Relaxed surfaces of CuZn2GaTe4 (I-42m)

Miller indices refer to the conventional cell with roughly a = 6.1 Å, c = 12.1 Å. A slab's termination, or an adsorbate's site, needn't be the most stable one. Unless it was free, the lattice is the bulk crystal's, which may come from another functional.

A (110) slab (3 Cu, 3 Ga, 12 Te and 6 Zn atoms), relaxed in r2SCAN with the first 8 atoms held:
24
Lattice="7.4238 0 0 -2.4521 7.0072 0 0 0 25.04" pbc="T T F"
Ga 0 0 11.426
Te 0.054 2.645 11.426
Cu 2.486 3.504 11.426
Te 2.493 6.083 11.426
Te 3.698 2.643 13.534
Zn 3.712 0 13.574
Zn -1.226 3.504 13.574
Te -1.24 6.147 13.614
Te -0.068 2.653 6.955
Te 2.445 6.195 6.955
Cu 7.052 0.264 7.703
Ga 2.132 3.755 7.687
Zn -1.173 3.473 9.205
Zn 1.306 6.967 9.205
Te -1.214 6.129 9.269
Te 3.743 2.612 9.355
Te 0.011 2.527 15.703
Ga 2.461 3.521 15.722
Te 2.591 6.162 15.703
Cu -2.316 6.911 15.872
Zn 3.278 0.167 17.304
Zn 5.896 3.858 17.304
Te 3.62 2.699 17.93
Te -1.354 6.228 18.172

A (102) slab (5 Cu, 5 Ga, 20 Te and 10 Zn atoms), relaxed in r2SCAN:
40
Lattice="6.0753 0 0 0 17.1543 0 0 0 22.916" pbc="T T F"
Te 1.492 12.862 6.9
Te 1.5 0.011 6.965
Te 1.444 8.573 7.018
Te 1.516 4.234 7.058
Cu 2.626 10.738 7.647
Zn 2.689 14.954 7.701
Ga 2.719 2.066 7.801
Zn 2.699 6.468 7.756
Ga 0.101 8.634 9.246
Te 4.625 10.755 9.188
Zn 0.215 12.846 9.152
Cu 0.225 17.124 9.239
Zn 0.081 4.288 9.31
Te 4.736 15.047 9.298
Te 4.721 2.057 9.416
Te 4.652 6.442 9.41
Zn 3.137 10.749 11.341
Te 1.621 8.561 11.442
Te 1.597 17.116 11.447
Te 1.621 4.29 11.474
Cu 3.082 6.426 11.458
Te 1.597 12.89 11.469
Ga 3.217 15.003 11.458
Zn 3.137 2.102 11.575
Te 4.652 6.409 13.506
Te 4.721 10.794 13.5
Zn 0.081 8.563 13.606
Te 4.736 14.959 13.618
Te 4.625 2.096 13.728
Ga 0.101 4.217 13.67
Cu 0.225 12.882 13.677
Zn 0.215 0.006 13.764
Ga 2.719 10.785 15.115
Zn 2.699 6.384 15.16
Zn 2.689 15.052 15.215
Cu 2.626 2.113 15.269
Te 1.444 4.278 15.898
Te 1.516 8.617 15.858
Te 1.5 12.84 15.951
Te 1.492 17.144 16.016

A (001) slab (3 Cu, 3 Ga, 12 Te and 6 Zn atoms), relaxed in r2SCAN:
24
Lattice="6.0753 0 0 0 6.0753 0 0 0 32.424" pbc="T T F"
Zn 0 3.038 8.499
Te 4.331 1.338 8.585
Te 1.744 4.737 8.585
Cu 0 0 10.047
Ga 3.038 3.038 10.191
Te 1.454 1.487 11.643
Te 4.621 4.588 11.643
Zn 3.038 0 13.163
Zn 0 3.038 13.205
Te 4.521 1.544 14.726
Te 1.555 4.531 14.726
Ga 0 0 16.212
Cu 3.038 3.038 16.212
Te 1.555 1.544 17.698
Te 4.521 4.531 17.698
Zn 0 3.038 19.219
Zn 3.038 0 19.261
Te 4.621 1.487 20.781
Te 1.454 4.588 20.781
Ga 3.038 3.038 22.233
Cu 0 0 22.377
Te 1.744 1.338 23.839
Te 4.331 4.737 23.839
Zn 0 3.038 23.925

A (101) slab (6 Cu, 6 Ga, 24 Te and 12 Zn atoms), relaxed in r2SCAN with the first 22 atoms held:
48
Lattice="7.4238 0 0 -2.4521 11.0869 0 0 0 30.5506" pbc="T T F"
Te -0.054 1.658 11.895
Te 2.432 7.201 11.895
Cu 4.938 1.115 12.56
Cu 0 6.658 12.56
Te 3.726 3.292 13.226
Te -1.212 8.835 13.226
Zn 1.226 2.779 13.918
Zn 3.712 8.323 13.918
Te -0.007 5.028 14.559
Te 2.478 10.572 14.559
Ga 4.938 4.444 15.275
Ga 0 9.987 15.275
Te 1.24 1.14 15.992
Te 3.726 6.683 15.992
Zn 6.164 0.565 16.633
Zn 1.226 6.108 16.633
Te 4.884 2.772 17.325
Te -0.054 8.316 17.325
Cu 2.452 2.229 17.99
Cu 4.938 7.773 17.99
Te 1.24 4.406 18.656
Te 3.726 9.95 18.656
Te 6.192 2.513 7.645
Te 1.402 7.895 7.586
Cu 7.009 0.291 8.075
Zn -0.65 7.317 8.887
Zn 4.052 1.956 9.006
Te 2.468 3.991 8.997
Te 5 9.284 9.193
Ga 0.073 3.297 9.814
Ga 2.444 8.76 9.753
Te 6.206 5.498 10.608
Te 1.296 11.043 10.591
Zn 3.628 4.971 11.152
Zn -1.235 10.549 11.213
Zn 1.241 9.434 19.332
Zn 6.202 3.828 19.402
Te 4.854 6.1 19.948
Te 2.411 0.569 19.962
Ga 7.32 0.096 20.722
Ga 2.403 5.4 20.806
Te 1.112 7.689 21.351
Zn 3.642 2.178 21.585
Te 6.225 2.319 21.555
Zn -1.519 7.692 21.646
Cu 2.926 8.803 22.495
Te 2.466 3.989 22.909
Te 5.1 9.728 22.961
